Relaxed structures from a DFT study of an O vacancy in a stack of orthorhombic Hf0.5Zr0.5O2 between TiN(111) electrodes with 5.6 more O per nm²

They can include metastable forms and reference structures, such as a clean host or a free molecule. Learned potentials proposed many of the starting structures, and made any amorphous part.

A periodic cell (Hf36N60O161Ti80Zr36), relaxed in r2SCAN:
373
Lattice="15.1531 0 0 0 10.5307 0 -0.4786 1.3889 25.1728" pbc="T T T"
Ti 1.724 2.499 0.029
Ti 7.7 2.523 0.016
Ti 4.675 2.567 0.022
Ti 9.188 5.094 0.032
Ti 6.159 5.198 0.001
Ti 12.296 5.245 0.017
Ti 1.702 7.78 0.044
Ti 4.657 7.841 0.016
Ti 7.737 7.801 0.008
Ti 10.733 7.82 0.022
Ti 9.195 10.348 0.037
Ti 3.211 5.127 0.073
Ti 3.176 10.37 0.05
N 12.254 3.458 1
N 1.671 0.774 1.132
N 4.689 0.789 1.123
N 7.702 0.778 1.129
N 10.722 0.777 1.095
N 13.779 0.841 1.053
N 0.188 3.44 1.076
N 6.197 3.434 1.118
N 1.653 6.033 1.118
N 7.705 6.045 1.123
N 10.751 6.022 1.072
N 4.694 6.074 1.145
N 13.785 6.089 1.117
N 0.138 8.705 1.073
N 6.205 8.696 1.11
N 12.275 8.722 1.079
N 3.193 3.402 1.17
N 9.193 3.379 1.161
N 9.224 8.643 1.158
N 3.179 8.665 1.173
Ti 12.282 1.696 2.249
Ti 13.794 4.318 2.246
Ti 0.126 1.668 2.279
Ti 3.167 1.664 2.308
Ti 6.2 1.675 2.31
Ti 9.23 1.656 2.299
Ti 1.666 4.298 2.296
Ti 4.705 4.292 2.334
Ti 7.697 4.282 2.325
Ti 10.731 4.28 2.273
Ti 0.122 6.942 2.294
Ti 3.195 6.942 2.326
Ti 6.2 6.94 2.309
Ti 9.234 6.929 2.302
Ti 12.28 6.954 2.293
Ti 1.67 9.569 2.297
Ti 4.692 9.553 2.323
Ti 7.712 9.551 2.324
Ti 10.737 9.561 2.284
Ti 13.779 9.604 2.262
N 10.751 2.547 3.527
N 1.652 2.552 3.538
N 13.781 2.565 3.506
N 0.138 5.19 3.527
N 12.267 5.19 3.512
N 1.648 7.816 3.538
N 10.756 7.811 3.539
N 13.782 7.831 3.521
N 0.137 10.459 3.527
N 12.268 10.466 3.508
N 4.693 2.534 3.569
N 7.716 2.526 3.573
N 3.176 5.18 3.559
N 6.201 5.162 3.573
N 9.227 5.162 3.552
N 4.698 7.806 3.576
N 7.719 7.792 3.571
N 3.179 10.445 3.558
N 6.202 10.425 3.567
N 9.224 10.428 3.555
Ti 1.647 0.809 4.785
Ti 4.7 0.782 4.811
Ti 7.701 0.76 4.819
Ti 10.746 0.795 4.777
Ti 13.781 0.801 4.769
Ti 0.133 3.438 4.768
Ti 3.172 3.426 4.803
Ti 6.214 3.383 4.841
Ti 9.238 3.424 4.799
Ti 12.278 3.443 4.752
Ti 4.699 6.048 4.811
Ti 7.702 6.029 4.819
Ti 1.648 6.072 4.788
Ti 10.741 6.055 4.782
Ti 13.785 6.06 4.784
Ti 6.215 8.649 4.839
Ti 0.132 8.704 4.772
Ti 3.167 8.691 4.803
Ti 9.237 8.683 4.799
Ti 12.283 8.709 4.759
N 12.272 1.702 5.942
N 10.75 4.331 5.936
N 12.273 6.964 5.949
N 10.753 9.6 5.931
N 6.196 1.62 6.032
N 0.145 1.681 5.974
N 3.171 1.695 5.955
N 9.248 1.651 5.976
N 7.725 4.246 6.043
N 1.649 4.324 5.95
N 4.677 4.28 5.998
N 13.771 4.319 5.966
N 0.147 6.946 5.974
N 6.196 6.885 6.033
N 9.25 6.917 5.978
N 3.172 6.963 5.962
N 4.677 9.546 5.995
N 7.727 9.512 6.043
N 1.652 9.593 5.953
N 13.774 9.591 5.962
Ti 1.692 2.582 7.048
Ti 10.778 2.602 7.031
Ti 12.213 5.205 7.028
Ti 10.781 7.875 7.033
Ti 12.219 10.476 7.024
Ti 7.732 2.442 7.111
Ti 4.659 2.542 7.098
Ti 13.781 2.579 7.051
Ti 6.19 5.113 7.106
Ti 0.151 5.188 7.062
Ti 3.144 5.226 7.051
Ti 9.256 5.185 7.088
Ti 7.735 7.71 7.112
Ti 1.686 7.848 7.052
Ti 4.665 7.812 7.098
Ti 13.786 7.847 7.053
Ti 6.192 10.378 7.108
Ti 9.261 10.447 7.086
Ti 0.15 10.452 7.059
Ti 3.149 10.496 7.052
O 1.63 0.854 8.335
O 10.756 0.865 8.266
O 3.167 3.496 8.291
O 12.301 3.496 8.326
O 1.631 6.119 8.338
O 10.751 6.15 8.275
O 3.169 8.762 8.289
O 12.31 8.774 8.302
O 4.564 0.635 8.539
O 7.557 0.628 8.532
O 13.972 0.813 8.524
O 6.356 3.241 8.529
O 9.364 3.267 8.522
O -0.026 3.438 8.525
O 4.558 5.902 8.534
O 7.546 5.887 8.521
O 13.984 6.077 8.534
O 6.369 8.519 8.543
O 9.365 8.527 8.518
O -0.03 8.707 8.537
Hf 0.475 1.779 9.785
Hf 13.467 4.419 9.775
Hf 0.47 7.039 9.792
Hf 13.466 9.678 9.769
Hf 5.876 1.56 9.894
Hf 8.041 4.189 9.874
Hf 5.866 6.816 9.894
Hf 8.02 9.457 9.86
Hf 10.615 1.949 9.995
Hf 3.307 4.583 10.025
Hf 10.584 7.199 10.018
Hf 3.313 9.847 10.022
O 12.085 5.793 10.602
O 12.092 11.082 10.622
O 1.847 3.178 10.654
O 9.258 5.745 10.708
O 1.845 8.444 10.655
O 9.312 11.064 10.75
O 4.608 3.135 10.786
O 12.026 3.252 10.849
O 4.615 8.41 10.788
O 12.019 8.528 10.813
O 1.917 0.634 10.871
O 7.223 2.591 10.942
O 6.666 5.196 10.913
O 1.908 5.895 10.875
O 7.215 7.836 10.954
O 6.711 10.492 10.954
O 14.516 3.188 11.135
O 14.506 8.445 11.145
O 14.579 11.075 11.134
O 14.57 5.822 11.158
O 9.437 8.629 11.197
O 4.45 0.668 11.262
O 9.488 3.295 11.251
O 4.437 5.939 11.263
Zr 13.05 1.91 12.14
Zr 3.08 2.114 12.096
Zr 10.872 4.69 12.077
Zr 13.043 7.203 12.15
Zr 3.081 7.381 12.099
Zr 10.858 10.012 12.053
Zr 0.9 4.551 12.179
Zr 0.907 9.819 12.169
O 10.673 6.81 12.267
Zr 8.443 1.684 12.415
Zr 5.477 4.332 12.433
Zr 8.465 7.001 12.42
Zr 5.464 9.615 12.447
O 1.656 3.06 13.445
O 11.825 3.191 13.402
O 12.423 5.621 13.356
O 2.128 5.849 13.442
O 7.078 5.769 13.431
O 1.649 8.333 13.449
O 11.905 8.549 13.404
O 12.302 10.983 13.415
O 2.112 11.106 13.448
O 6.879 3.124 13.461
O 6.896 8.395 13.454
O 7.033 11.02 13.465
O 4.322 2.662 13.703
O 9.659 5.196 13.732
O 4.337 7.931 13.7
O 9.612 10.516 13.668
O 14.2 2.439 13.881
O -0.187 5.052 13.938
O 14.199 7.693 13.877
O -0.236 10.351 13.885
O 9.217 2.564 14.083
O 4.716 5.24 14.102
O 4.685 10.512 14.111
O 9.19 7.819 14.158
Hf 10.952 6.854 14.543
Hf 10.909 1.586 14.609
Hf 0.721 1.559 14.708
Hf 5.83 1.632 14.745
Hf 3.029 4.238 14.664
Hf 13.254 4.171 14.664
Hf 8.123 4.259 14.727
Hf 0.719 6.823 14.705
Hf 5.853 6.895 14.734
Hf 3.018 9.497 14.674
Hf 8.103 9.517 14.74
Hf 13.252 9.485 14.682
O 12.115 5.589 15.826
O 11.864 2.934 15.901
O 11.846 8.207 15.888
O 12.186 10.841 15.923
O 1.749 2.945 15.965
O 6.793 2.998 16.012
O 2.091 5.583 15.977
O 7.167 5.636 15.988
O 1.751 8.205 15.974
O 6.801 8.257 16.017
O 2.082 10.843 15.986
O 7.133 10.888 15.994
O -0.303 1.028 16.446
O 9.805 1.053 16.363
O 4.121 3.704 16.407
O -0.312 6.293 16.437
O 14.246 8.946 16.434
O 4.122 8.966 16.407
O 4.782 1.121 16.515
O 14.218 3.684 16.458
O 9.155 3.753 16.457
O 4.791 6.385 16.492
O 9.164 8.97 16.478
Zr 13.197 1.917 17.219
Zr 10.832 4.573 17.157
Zr 8.254 7.164 17.239
Zr 13.199 7.211 17.183
Zr 10.814 9.839 17.219
Zr 8.192 1.949 17.252
Zr 3.117 1.954 17.289
Zr 0.724 4.56 17.264
Zr 5.747 4.595 17.28
Zr 3.126 7.213 17.277
Zr 0.721 9.832 17.296
Zr 5.755 9.842 17.275
O 12.199 5.843 18.41
O 11.835 3.214 18.472
O 7.116 5.917 18.537
O 11.857 8.486 18.46
O 12.18 11.124 18.526
O 7.139 11.171 18.538
O 1.76 3.265 18.577
O 6.814 3.285 18.588
O 2.076 5.89 18.565
O 1.773 8.529 18.585
O 6.783 8.555 18.616
O 2.067 11.167 18.584
O 9.732 5.238 18.797
O 14.263 2.533 18.927
O 9.213 7.834 18.947
O 14.252 7.84 18.919
O 9.781 10.455 18.945
O 4.152 2.595 19.021
O 9.212 2.567 18.963
O -0.315 5.194 18.972
O 4.704 5.21 18.991
O 4.158 7.855 19.009
O -0.314 10.449 19.023
O 4.713 10.48 18.995
Hf 13.163 4.265 19.698
Hf 10.889 6.901 19.695
Hf 0.7 1.67 19.823
Hf 5.81 1.672 19.78
Hf 10.841 1.658 19.769
Hf 3.086 4.299 19.846
Hf 8.207 4.319 19.796
Hf 0.691 6.925 19.773
Hf 5.814 6.944 19.791
Hf 8.173 9.542 19.811
Hf 13.165 9.523 19.762
Hf 3.127 9.552 19.844
O 12.156 5.589 20.917
O 11.839 2.967 21.04
O 11.813 8.24 21.015
O 7.09 5.57 21.084
O 7.101 10.845 21.082
O 12.192 10.918 21.131
O 1.698 2.974 21.171
O 6.762 2.976 21.189
O 2.059 5.622 21.164
O 9.685 6.211 21.236
O 1.677 8.248 21.183
O 6.802 8.202 21.226
O 2.116 10.869 21.174
O 14.211 3.627 21.339
O 9.23 3.602 21.424
O -0.361 6.337 21.405
O 4.712 6.28 21.413
O 14.159 8.958 21.421
O 9.716 11.5 21.381
O 4.744 11.553 21.427
O 4.117 3.639 21.544
O 4.13 8.871 21.546
O 9.221 8.856 21.465
O -0.316 11.539 21.518
Zr 8.191 1.917 22.239
Zr 10.814 9.802 22.223
Zr 3.145 1.92 22.271
Zr 13.268 2.054 22.342
Zr 10.839 4.668 22.283
Zr 3.121 7.107 22.315
Zr 8.231 7.065 22.29
Zr 0.597 9.795 22.268
Zr 0.453 4.693 22.365
Zr 5.68 4.679 22.399
Zr 5.686 9.914 22.401
Zr 13.256 7.246 22.513
O 11.69 6.255 23.304
O 14.049 5.469 23.609
O 11.831 3.186 23.728
O 11.845 8.769 23.713
O -0.299 3.008 23.818
O 9.527 5.317 23.758
O 7.003 5.82 23.757
O -0.264 8.387 23.811
O 7.169 11.004 23.776
O 5.711 3.183 23.907
O 1.444 5.697 23.908
O 4.211 5.702 23.86
O 5.706 8.467 23.932
O 1.218 10.902 23.928
O 4.214 10.95 23.862
O 10.214 10.89 23.949
O 13.313 11.148 23.88
O 8.649 2.848 23.99
O 2.725 2.965 23.981
O 8.711 8.185 23.976
O 2.709 8.269 23.971
Ti 13.382 3.991 25.083
Ti -0.358 6.615 25.104
Ti 13.302 9.209 25.104
Ti -0.302 11.88 25.146
Ti 11.768 11.869 25.148
Ti 10.17 3.91 25.159
Ti 5.712 11.846 25.162

A periodic cell (Hf36N60O161Ti80Zr36, net moment 0.9 μB), relaxed in HSE06:
373
Lattice="15.1531 0 0 0 10.5307 0 -0.4786 1.3889 25.1728" pbc="T T T"
Ti 10.674 2.463 0.022
Ti 10.77 7.771 0.032
Ti 12.259 10.432 0.021
Ti 7.682 2.42 0.077
Ti 1.724 2.504 0.083
Ti 3.224 5.071 0.082
Ti 9.219 5.068 0.054
Ti 12.317 5.188 0.067
Ti 7.707 7.702 0.058
Ti 1.702 7.786 0.089
Ti 3.197 10.321 0.063
Ti 9.237 10.348 0.075
N 12.252 3.443 1.049
N 1.679 0.737 1.129
N 4.714 0.764 1.132
N 10.749 0.752 1.143
N 13.768 0.847 1.087
N 0.195 3.447 1.099
N 6.195 3.413 1.127
N 1.671 6.007 1.12
N 4.715 6.049 1.149
N 10.775 5.996 1.098
N 0.138 8.695 1.087
N 6.207 8.68 1.123
N 12.289 8.697 1.096
N 7.75 0.728 1.172
N 9.187 3.342 1.18
N 3.19 3.391 1.205
N 7.755 5.996 1.155
N 13.781 6.08 1.183
N 9.22 8.611 1.157
N 3.167 8.653 1.202
Ti 6.263 1.609 2.334
Ti 9.247 1.642 2.304
Ti 0.158 1.665 2.285
Ti 3.182 1.677 2.28
Ti 12.273 1.72 2.259
Ti 1.701 4.319 2.322
Ti 7.678 4.318 2.319
Ti 10.729 4.297 2.271
Ti 13.826 4.31 2.255
Ti 0.151 6.926 2.311
Ti 6.265 6.885 2.326
Ti 9.26 6.904 2.294
Ti 3.224 6.959 2.296
Ti 12.28 6.976 2.283
Ti 4.676 9.464 2.344
Ti 1.716 9.585 2.335
Ti 7.698 9.587 2.334
Ti 10.749 9.571 2.27
Ti 13.802 9.589 2.251
Ti 4.698 4.205 2.369
N 1.673 2.546 3.533
N 10.761 2.522 3.534
N 13.787 2.561 3.508
N 0.161 5.177 3.531
N 12.274 5.181 3.52
N 1.665 7.808 3.531
N 10.768 7.789 3.533
N 13.79 7.826 3.522
N 0.158 10.443 3.522
N 12.285 10.455 3.51
N 4.709 2.521 3.57
N 7.723 2.504 3.57
N 6.201 5.134 3.575
N 9.218 5.149 3.56
N 3.194 5.165 3.558
N 4.711 7.789 3.58
N 7.727 7.771 3.567
N 3.192 10.428 3.555
N 6.202 10.397 3.57
N 9.223 10.408 3.559
Ti 1.628 0.788 4.795
Ti 4.679 0.774 4.771
Ti 10.754 0.753 4.782
Ti 13.8 0.782 4.765
Ti 0.133 3.419 4.775
Ti 3.188 3.381 4.841
Ti 9.276 3.396 4.787
Ti 12.293 3.413 4.771
Ti 4.681 6.037 4.769
Ti 7.698 5.983 4.85
Ti 10.75 6.016 4.785
Ti 13.802 6.043 4.787
Ti 1.636 6.051 4.803
Ti 3.179 8.646 4.842
Ti 9.27 8.648 4.786
Ti 0.12 8.693 4.779
Ti 12.297 8.68 4.778
Ti 7.7 0.711 4.858
Ti 6.244 3.365 4.851
Ti 6.236 8.63 4.852
N 0.152 1.691 5.945
N 3.171 1.677 5.921
N 12.265 1.704 5.923
N 1.672 4.331 5.941
N 10.763 4.321 5.897
N 13.777 4.322 5.945
N 3.184 6.945 5.929
N 0.161 6.961 5.949
N 12.268 6.969 5.93
N 1.671 9.598 5.946
N 10.761 9.588 5.892
N 13.775 9.593 5.94
N 6.184 1.597 6.013
N 9.249 1.634 5.965
N 7.76 4.241 6.015
N 4.7 4.28 5.981
N 6.19 6.857 6.012
N 9.251 6.896 5.966
N 4.698 9.549 5.974
N 7.761 9.507 6.014
Ti 1.705 2.584 7.007
Ti 10.757 2.609 7
Ti 13.797 2.577 7.027
Ti 0.153 5.204 7.044
Ti 3.182 5.237 7.021
Ti 12.217 5.212 6.984
Ti 1.709 7.844 7.016
Ti 13.806 7.847 7.028
Ti 10.762 7.882 7.002
Ti 0.152 10.47 7.039
Ti 3.195 10.507 7.02
Ti 12.226 10.482 6.98
Ti 4.67 2.508 7.109
Ti 7.727 2.468 7.071
Ti 6.193 5.072 7.115
Ti 9.274 5.151 7.096
Ti 7.733 7.74 7.072
Ti 4.689 7.786 7.106
Ti 6.196 10.342 7.109
Ti 9.277 10.414 7.099
O 1.627 0.872 8.315
O 10.757 0.86 8.256
O 3.177 3.493 8.275
O 12.313 3.507 8.297
O 1.631 6.134 8.32
O 10.756 6.142 8.261
O 3.174 8.763 8.273
O 12.32 8.782 8.276
O 4.557 0.625 8.533
O 7.53 0.585 8.519
O 13.99 0.778 8.519
O 6.37 3.201 8.514
O 9.362 3.253 8.514
O -0.043 3.404 8.519
O 7.52 5.84 8.512
O 4.554 5.887 8.532
O 14.002 6.041 8.53
O 6.379 8.476 8.526
O 9.365 8.509 8.51
O -0.049 8.674 8.532
Hf 0.474 1.759 9.777
Hf 13.462 4.397 9.765
Hf 0.47 7.02 9.783
Hf 13.46 9.656 9.757
Hf 5.877 1.533 9.887
Hf 8.041 4.167 9.871
Hf 5.866 6.789 9.889
Hf 8.022 9.432 9.858
Hf 10.612 1.919 10.001
Hf 3.304 4.559 10.026
Hf 10.586 7.176 10.014
Hf 3.308 9.823 10.024
O 12.083 5.77 10.611
O 12.089 11.06 10.633
O 1.842 3.159 10.66
O 9.256 5.728 10.714
O 1.84 8.426 10.662
O 4.611 3.12 10.794
O 12.022 3.23 10.843
O 4.615 8.392 10.795
O 12.017 8.506 10.805
O 9.301 11.045 10.76
O 1.911 0.612 10.867
O 7.245 2.546 10.923
O 6.65 5.155 10.907
O 1.905 5.874 10.869
O 7.24 7.792 10.931
O 6.68 10.441 10.932
O 14.507 3.169 11.126
O 14.571 5.804 11.148
O 14.498 8.426 11.134
O 14.577 11.059 11.127
O 9.494 3.284 11.247
O 9.445 8.615 11.192
O 4.439 0.658 11.256
O 4.43 5.927 11.258
Zr 13.04 1.902 12.144
Zr 3.076 2.11 12.097
Zr 10.871 4.683 12.077
Zr 3.077 7.377 12.1
Zr 10.852 10.007 12.059
Zr 0.9 4.545 12.18
Zr 13.034 7.197 12.152
Zr 0.905 9.813 12.172
O 10.676 6.798 12.255
Zr 8.457 1.69 12.421
Zr 5.454 4.333 12.435
Zr 8.473 6.994 12.416
Zr 5.441 9.617 12.445
O 1.653 3.059 13.443
O 11.828 3.194 13.396
O 12.403 5.627 13.366
O 2.108 5.849 13.436
O 7.071 5.783 13.428
O 1.647 8.332 13.448
O 6.886 8.404 13.437
O 11.905 8.546 13.393
O 7.027 11.032 13.449
O 12.288 10.983 13.419
O 2.093 11.107 13.441
O 6.875 3.138 13.451
O 4.321 2.674 13.689
O 9.639 5.208 13.701
O 4.332 7.943 13.688
O 9.598 10.534 13.657
O 14.189 2.441 13.871
O -0.198 5.054 13.921
O 14.19 7.696 13.862
O -0.245 10.351 13.874
O 9.217 2.58 14.077
O 4.702 5.252 14.09
O 9.191 7.839 14.127
O 4.675 10.523 14.099
Hf 10.938 6.854 14.547
Hf 10.902 1.592 14.617
Hf 0.707 1.561 14.71
Hf 5.827 1.641 14.737
Hf 3.019 4.243 14.664
Hf 13.247 4.175 14.671
Hf 8.116 4.273 14.73
Hf 0.705 6.824 14.706
Hf 5.843 6.902 14.728
Hf 3.008 9.505 14.675
Hf 8.09 9.523 14.729
Hf 13.243 9.483 14.685
O 12.088 5.58 15.836
O 11.869 2.933 15.908
O 11.854 8.201 15.885
O 12.16 10.836 15.931
O 1.752 2.944 15.965
O 6.796 3.006 16.007
O 2.063 5.581 15.978
O 7.142 5.646 15.989
O 1.754 8.203 15.976
O 6.799 8.268 16.004
O 2.053 10.842 15.984
O 7.114 10.897 15.988
O 14.822 1.027 16.444
O 9.783 1.06 16.367
O 4.122 3.712 16.402
O 14.808 6.291 16.429
O 14.251 8.943 16.43
O 4.12 8.975 16.407
O 4.761 1.131 16.506
O 14.226 3.678 16.453
O 9.154 3.758 16.461
O 4.768 6.395 16.487
O 9.163 8.973 16.469
Zr 13.19 1.933 17.232
Zr 10.809 4.594 17.178
Zr 8.225 7.194 17.24
Zr 13.187 7.226 17.195
Zr 10.793 9.857 17.231
Zr 3.111 1.978 17.292
Zr 8.181 1.968 17.255
Zr 0.705 4.579 17.271
Zr 5.732 4.614 17.278
Zr 3.117 7.233 17.284
Zr 0.703 9.848 17.301
Zr 5.737 9.868 17.268
O 12.179 5.868 18.418
O 11.826 3.236 18.476
O 7.105 5.931 18.527
O 11.842 8.505 18.455
O 12.161 11.145 18.529
O 7.124 11.189 18.531
O 1.75 3.291 18.571
O 6.8 3.301 18.577
O 2.058 5.916 18.565
O 1.76 8.555 18.588
O 6.768 8.571 18.591
O 2.053 11.192 18.576
O 9.729 5.242 18.832
O 14.247 2.559 18.932
O 9.186 7.849 18.947
O 14.236 7.866 18.917
O 4.136 2.621 19.017
O 9.191 2.581 18.966
O -0.331 5.219 18.969
O 4.69 5.233 18.976
O 4.139 7.88 19.008
O -0.327 10.475 19.019
O 4.703 10.503 18.984
O 9.77 10.471 18.954
Hf 13.144 4.292 19.715
Hf 10.862 6.918 19.715
Hf 0.69 1.69 19.824
Hf 5.799 1.695 19.779
Hf 10.827 1.683 19.781
Hf 8.185 4.326 19.813
Hf 0.672 6.947 19.785
Hf 5.799 6.958 19.779
Hf 13.147 9.54 19.77
Hf 3.117 9.582 19.845
Hf 8.146 9.561 19.812
Hf 3.071 4.327 19.852
O 12.114 5.607 20.929
O 11.84 2.99 21.047
O 11.797 8.277 21.01
O 7.063 5.6 21.083
O 7.074 10.875 21.088
O 12.174 10.949 21.14
O 1.71 2.997 21.16
O 6.772 2.997 21.175
O 2.035 5.66 21.175
O 6.794 8.231 21.194
O 1.674 8.28 21.197
O 2.096 10.898 21.174
O 9.664 6.253 21.286
O 9.225 3.632 21.445
O 14.21 3.653 21.353
O 4.687 6.305 21.4
O -0.394 6.365 21.408
O 14.155 8.985 21.426
O 9.699 11.534 21.4
O 4.713 11.583 21.418
O 4.116 3.668 21.549
O 9.196 8.894 21.473
O -0.325 11.567 21.526
O 4.123 8.902 21.553
Zr 10.793 9.841 22.224
Zr 8.175 1.946 22.252
Zr 3.135 1.969 22.263
Zr 13.264 2.091 22.34
Zr 10.82 4.71 22.317
Zr 8.191 7.127 22.283
Zr 3.123 7.155 22.305
Zr 0.584 9.826 22.275
Zr 5.665 4.732 22.422
Zr 0.421 4.751 22.392
Zr 5.662 9.976 22.426
Zr 13.234 7.301 22.547
O 11.684 6.306 23.338
O 14.059 5.533 23.621
O 11.906 8.864 23.648
O 11.861 3.225 23.724
O 6.997 5.87 23.735
O -0.276 3.071 23.835
O 9.566 5.281 23.822
O 4.226 5.71 23.842
O -0.223 8.412 23.812
O 4.232 10.953 23.849
O 7.136 11.049 23.77
O 5.741 3.213 23.89
O 1.465 5.667 23.925
O 5.729 8.493 23.911
O 1.243 10.881 23.932
O 13.341 11.225 23.896
O 8.661 2.825 24.01
O 2.751 2.943 24.007
O 2.74 8.242 23.998
O 8.716 8.156 23.984
O 10.224 10.884 23.975
Ti 13.382 4.007 25.078
Ti -0.38 6.644 25.119
Ti 5.708 6.653 25.144
Ti 13.307 9.139 25.089
Ti -0.315 11.875 25.14
Ti 5.738 11.905 25.137
Ti 4.194 3.993 25.168
Ti 4.172 9.266 25.17
